Relaxed structures from a DFT study of NO adsorbed on a free monolayer of MoS2, with one top S in 16 missing

They can include metastable forms and reference structures, such as a clean host or a free molecule. Learned potentials proposed many of the starting structures, and made any amorphous part.

A slab (Mo16NOS31, net moment 1 μB), relaxed in r2SCAN+rVV10 with the first atom held:
49
Lattice="12.6927 0 0 -6.3464 10.9922 0 0 0 20" pbc="T T F"
S 1.587 0.916 5.052
S -3.161 9.148 5.044
S 3.156 9.148 5.044
S 6.343 9.142 4.988
S 4.759 0.908 5.078
S 7.928 0.909 5.078
S 11.098 0.917 5.051
S -0.003 3.657 5.074
S 3.174 3.655 5.08
S 6.344 3.657 5.082
S 9.513 3.656 5.08
S -1.587 6.4 5.072
S 1.582 6.4 5.072
S 4.764 6.397 5.06
S 7.924 6.396 5.06
S -0.003 9.155 5.077
Mo -0.003 1.814 6.617
Mo 3.167 1.816 6.627
Mo 6.343 1.824 6.636
Mo 9.52 1.817 6.628
Mo -1.59 4.57 6.631
Mo 1.585 4.57 6.631
Mo 4.759 4.579 6.634
Mo 7.929 4.579 6.634
Mo -3.182 7.328 6.613
Mo -0.003 7.321 6.628
Mo 3.177 7.328 6.613
Mo 6.344 7.35 6.592
Mo -4.777 10.043 6.566
Mo 4.772 10.044 6.566
Mo -1.599 10.066 6.628
Mo 1.593 10.066 6.628
N 6.342 9.232 7.763
S 1.567 0.861 8.161
S 4.75 0.903 8.187
S 7.937 0.903 8.187
S 11.119 0.861 8.162
S -0.003 3.643 8.181
S 3.169 3.651 8.187
S 6.344 3.661 8.192
S 9.518 3.652 8.187
S -1.598 6.41 8.178
S 1.593 6.41 8.178
S 4.773 6.439 8.167
S 7.915 6.439 8.167
S -3.223 9.154 8.167
S -0.003 9.153 8.183
S 3.218 9.155 8.167
O 6.343 9.116 9.003
